Relaxed structures: Ibam SiS2(010) on C2/m BiS2(10-1)

5 cells of SiS2(010) on 3 of BiS2(10-1), with [10-2] along [010]; the film is strained by +2.2% and −2.5% in the plane and +0.1% along its normal. The learned potential PET-MAD placed the film on the substrate, for up to three pairs of terminations. DFT then relaxed up to 6 Å on each side of the interface, with the rest of the substrate held and the rest of the film rigid, and the same atoms of each slab alone.

The interface (48 Bi, 176 S and 40 Si atoms), relaxed in r2SCAN+rVV10:
264
Lattice="12.0699 0 0 0 12.7182 0 0 0 56" pbc="T T F"
S 4.004 5.043 7.514
S 8.027 5.043 7.514
S 12.051 5.043 7.514
Bi 0.012 1.277 7.693
Bi 4.036 1.277 7.693
Bi 8.059 1.277 7.693
S 4.008 11.675 8.266
S 8.032 11.675 8.266
S 12.055 11.675 8.266
Bi 1.976 6.071 8.896
Bi 6 6.071 8.896
Bi 10.023 6.071 8.896
S 4.017 8.27 8.879
S 8.041 8.27 8.879
S 12.064 8.27 8.879
S 2.025 1.565 9.496
S 6.048 1.565 9.496
S 10.072 1.565 9.496
S 2.011 3.389 10.407
S 6.034 3.389 10.407
S 10.057 3.389 10.407
S 0.005 9.079 10.785
S 4.028 9.079 10.785
S 8.051 9.079 10.785
Bi 2.012 11.151 10.854
Bi 6.036 11.151 10.854
Bi 10.059 11.151 10.854
S 0.001 5.838 11.447
S 4.024 5.838 11.447
S 8.047 5.838 11.447
S 0 0.152 11.921
S 4.024 0.152 11.921
S 8.047 0.152 11.921
Bi -0.001 3.402 12.447
Bi 4.022 3.402 12.447
Bi 8.046 3.402 12.447
Bi 2.012 7.021 13.017
Bi 6.035 7.021 13.017
Bi 10.058 7.021 13.017
S 2.012 10.306 13.408
S 6.035 10.306 13.408
S 10.058 10.306 13.408
S 2.012 4.579 13.957
S 6.035 4.579 13.957
S 10.058 4.579 13.957
Bi 0 11.963 14.377
Bi 4.023 11.963 14.377
Bi 8.047 11.963 14.377
S 2.012 1.344 14.509
S 6.035 1.344 14.509
S 10.058 1.344 14.509
S 0 7.094 15.034
S 4.023 7.094 15.034
S 8.047 7.094 15.034
S 0 8.923 15.964
S 4.023 8.923 15.964
S 8.047 8.923 15.964
S 2.012 1.956 16.489
S 6.035 1.956 16.489
S 10.058 1.956 16.489
Bi 0 4.054 16.621
Bi 4.023 4.054 16.621
Bi 8.047 4.054 16.621
S 2.012 11.439 17.041
S 6.035 11.439 17.041
S 10.058 11.439 17.041
S 2.012 5.711 17.589
S 6.035 5.711 17.589
S 10.058 5.711 17.589
Bi 2.012 8.997 17.981
Bi 6.035 8.997 17.981
Bi 10.058 8.997 17.981
Bi 0 12.555 18.681
Bi 4.023 12.555 18.681
Bi 8.047 12.555 18.681
S 0 3.122 19.072
S 4.023 3.122 19.072
S 8.047 3.122 19.072
S 0 10.113 19.621
S 4.023 10.113 19.621
S 8.047 10.113 19.621
Bi 2.012 4.78 20.041
Bi 6.035 4.78 20.041
Bi 10.058 4.78 20.041
S 0 6.878 20.173
S 4.023 6.878 20.173
S 8.047 6.878 20.173
S 2.012 12.629 20.698
S 6.035 12.629 20.698
S 10.058 12.629 20.698
S 2.012 1.739 21.628
S 6.035 1.739 21.628
S 10.058 1.739 21.628
S 0 7.49 22.153
S 4.023 7.49 22.153
S 8.047 7.49 22.153
Bi 2.012 9.588 22.285
Bi 6.035 9.588 22.285
Bi 10.058 9.588 22.285
S 0 4.255 22.705
S 4.023 4.255 22.705
S 8.047 4.255 22.705
S 0 11.246 23.253
S 4.023 11.246 23.253
S 8.047 11.246 23.253
Bi 0 1.813 23.645
Bi 4.023 1.813 23.645
Bi 8.047 1.813 23.645
Bi 5.987 5.432 24.183
Bi 1.954 5.46 24.175
Bi 10.011 5.466 24.179
S 1.976 8.691 24.756
S 6.001 8.7 24.759
S 10.014 8.685 24.759
S 2.028 3.011 25.191
S 6.051 2.999 25.197
S 10.068 3.016 25.197
Bi 0.063 10.401 25.814
Bi 4.085 10.406 25.825
Bi 8.102 10.405 25.818
S 1.947 12.476 25.867
S 10.003 12.485 25.869
S 5.975 12.512 25.954
S 3.955 5.427 26.218
S 8.046 5.441 26.219
S 12.043 5.43 26.237
S 0.089 7.26 27.148
S 4.093 7.265 27.109
S 8.126 7.27 27.134
Bi 0.42 2.671 27.724
Bi 8.479 2.741 27.717
Bi 4.42 2.773 27.74
S 2.127 0.495 27.798
S 10.166 0.524 27.795
S 6.136 0.56 27.879
S 5.799 9.817 28.39
S 1.775 9.875 28.359
S 9.837 9.867 28.456
Bi 6.057 7.483 28.922
Bi 2.062 7.568 28.933
S 6.269 4.011 28.99
Bi 10.086 7.546 28.977
S 10.348 3.789 29.093
S 2.246 3.741 29.169
S 9.997 0.159 31.637
S 1.456 0.835 31.632
S 0.378 5.379 31.636
S 2.832 10.271 31.724
S 8.502 3.41 31.804
S 3.93 5.864 31.77
S 6.295 11.109 31.831
S 7.671 7.755 31.878
S 11.153 8.686 31.889
S 5.069 2.394 31.994
Si 11.758 0.517 32.773
Si 2.084 11.924 32.844
Si 9.333 1.773 32.863
Si 2.123 5.603 32.85
Si 11.835 6.944 32.936
Si 4.522 10.68 32.939
Si 6.856 2.902 33.039
Si 4.45 4.158 32.969
Si 9.409 8.206 33.032
Si 6.95 9.465 32.976
S 11.135 2.207 33.917
S 2.611 3.891 34.007
S 1.543 7.287 34.034
S 0.31 11.566 33.96
S 7.678 1.27 34.127
S 6.164 4.593 34.147
S 10.099 6.502 34.09
S 5.194 8.99 34.067
S 8.692 9.856 34.147
S 3.789 12.318 34.073
S 1.56 1.346 36.562
S 5.061 2.162 36.559
S 8.802 3.89 36.562
S 0.233 4.706 36.559
S 3.974 6.433 36.562
S 7.475 7.25 36.559
S 11.216 8.977 36.562
S 2.647 9.793 36.559
S 6.388 11.521 36.562
S 9.889 12.337 36.559
Si 5.725 0.483 37.685
Si 3.311 1.754 37.696
Si 0.897 3.027 37.685
Si 10.553 4.298 37.696
Si 8.139 5.571 37.685
Si 5.725 6.841 37.696
Si 3.311 8.114 37.685
Si 0.897 9.385 37.696
Si 10.553 10.658 37.685
Si 8.139 11.928 37.696
S 3.975 0.077 38.822
S 7.473 0.888 38.825
S 11.217 2.62 38.822
S 2.645 3.431 38.825
S 6.389 5.164 38.822
S 9.887 5.975 38.825
S 1.561 7.708 38.822
S 5.059 8.518 38.825
S 8.803 10.251 38.822
S 0.231 11.062 38.825
S 10.009 0.074 41.315
S 1.44 0.89 41.313
S 5.181 2.618 41.315
S 8.682 3.434 41.313
S 0.353 5.162 41.315
S 3.854 5.978 41.313
S 7.595 7.705 41.315
S 11.096 8.521 41.313
S 2.767 10.249 41.315
S 6.268 11.065 41.313
Si 9.346 1.755 42.439
Si 4.518 4.299 42.439
Si 11.76 6.842 42.439
Si 6.932 9.386 42.439
Si 2.104 11.93 42.439
Si 11.76 0.482 42.45
Si 6.932 3.026 42.45
Si 2.104 5.569 42.45
Si 9.346 8.113 42.45
Si 4.518 10.657 42.45
S 7.596 1.349 43.576
S 11.094 2.159 43.579
S 2.768 3.892 43.576
S 6.266 4.703 43.579
S 10.01 6.436 43.576
S 1.438 7.247 43.579
S 5.182 8.979 43.576
S 8.68 9.79 43.579
S 0.354 11.523 43.576
S 3.852 12.334 43.579
S 1.561 1.356 46.135
S 5.06 2.15 46.133
S 8.803 3.9 46.135
S 0.232 4.693 46.133
S 3.975 6.443 46.135
S 7.474 7.237 46.133
S 11.217 8.987 46.135
S 2.646 9.78 46.133
S 6.389 11.531 46.135
S 9.888 12.324 46.133
Si 5.723 0.48 47.274
Si 3.31 1.754 47.278
Si 0.895 3.024 47.274
Si 10.552 4.298 47.278
Si 8.137 5.568 47.274
Si 5.724 6.842 47.278
Si 3.309 8.111 47.274
Si 0.896 9.385 47.278
Si 10.551 10.655 47.274
Si 8.138 11.929 47.278
S 3.977 0.094 48.429
S 7.465 0.867 48.433
S 11.219 2.637 48.429
S 2.638 3.41 48.433
S 6.391 5.181 48.429
S 9.88 5.954 48.433
S 1.563 7.725 48.429
S 5.051 8.498 48.433
S 8.805 10.268 48.429
S 0.224 11.041 48.433

The strained slab of Ibam SiS2(010) alone (80 S and 40 Si atoms), relaxed in r2SCAN+rVV10:
120
Lattice="12.0699 0 0 0 12.7182 0 0 0 30.24" pbc="T T F"
S 10.021 0.09 6.756
S 1.44 0.863 6.754
S 5.193 2.632 6.757
S 8.681 3.406 6.754
S 0.364 5.176 6.757
S 3.853 5.948 6.754
S 7.606 7.72 6.757
S 11.095 8.492 6.754
S 2.779 10.264 6.756
S 6.268 11.036 6.754
Si 11.766 0.477 7.912
Si 9.352 1.748 7.909
Si 6.938 3.019 7.913
Si 4.524 4.291 7.91
Si 2.11 5.563 7.913
Si 11.767 6.836 7.909
Si 9.352 8.107 7.913
Si 6.939 9.379 7.91
Si 4.524 10.651 7.913
Si 2.111 11.924 7.909
S 7.603 1.35 9.052
S 11.101 2.144 9.055
S 2.775 3.893 9.052
S 6.273 4.687 9.055
S 10.017 6.437 9.052
S 1.445 7.232 9.055
S 5.189 8.981 9.053
S 8.687 9.775 9.056
S 0.362 11.525 9.052
S 3.859 12.318 9.056
S 1.567 1.34 11.614
S 5.068 2.156 11.612
S 8.809 3.884 11.614
S 0.24 4.7 11.612
S 3.981 6.427 11.614
S 7.482 7.243 11.612
S 11.223 8.971 11.614
S 2.654 9.787 11.612
S 6.395 11.514 11.614
S 9.896 12.331 11.612
Si 5.732 0.477 12.738
Si 3.318 1.748 12.749
Si 0.904 3.021 12.738
Si 10.56 4.291 12.749
Si 8.146 5.564 12.738
Si 5.732 6.835 12.749
Si 3.318 8.108 12.738
Si 0.904 9.379 12.749
Si 10.56 10.652 12.738
Si 8.146 11.922 12.749
S 3.982 0.07 13.875
S 7.48 0.881 13.878
S 11.224 2.614 13.875
S 2.652 3.425 13.878
S 6.396 5.158 13.875
S 9.894 5.969 13.878
S 1.568 7.701 13.875
S 5.066 8.512 13.878
S 8.81 10.245 13.875
S 0.238 11.056 13.878
S 10.016 0.068 16.368
S 1.447 0.884 16.366
S 5.188 2.612 16.368
S 8.689 3.428 16.366
S 0.36 5.155 16.368
S 3.861 5.971 16.366
S 7.602 7.699 16.368
S 11.103 8.515 16.366
S 2.774 10.243 16.368
S 6.275 11.059 16.366
Si 11.767 0.476 17.503
Si 9.354 1.749 17.491
Si 6.939 3.019 17.503
Si 4.526 4.293 17.491
Si 2.111 5.563 17.503
Si 11.768 6.836 17.491
Si 9.353 8.107 17.503
Si 6.94 9.38 17.491
Si 4.525 10.65 17.503
Si 2.111 11.924 17.491
S 7.603 1.342 18.629
S 11.101 2.153 18.632
S 2.775 3.886 18.629
S 6.273 4.697 18.632
S 10.017 6.43 18.629
S 1.445 7.24 18.632
S 5.189 8.973 18.629
S 8.687 9.784 18.632
S 0.361 11.517 18.629
S 3.859 12.328 18.632
S 1.568 1.35 21.188
S 5.067 2.143 21.186
S 8.81 3.893 21.188
S 0.239 4.687 21.186
S 3.982 6.437 21.188
S 7.481 7.231 21.186
S 11.224 8.981 21.188
S 2.653 9.774 21.186
S 6.396 11.524 21.188
S 9.895 12.318 21.186
Si 5.731 0.474 22.327
Si 3.317 1.748 22.33
Si 0.902 3.018 22.327
Si 10.559 4.292 22.33
Si 8.145 5.562 22.327
Si 5.731 6.835 22.33
Si 3.317 8.105 22.327
Si 0.903 9.379 22.33
Si 10.559 10.649 22.327
Si 8.145 11.923 22.33
S 3.984 0.087 23.482
S 7.473 0.861 23.486
S 11.226 2.631 23.482
S 2.645 3.404 23.486
S 6.398 5.175 23.482
S 9.887 5.948 23.486
S 1.57 7.718 23.482
S 5.059 8.491 23.486
S 8.812 10.262 23.482
S 0.231 11.035 23.486
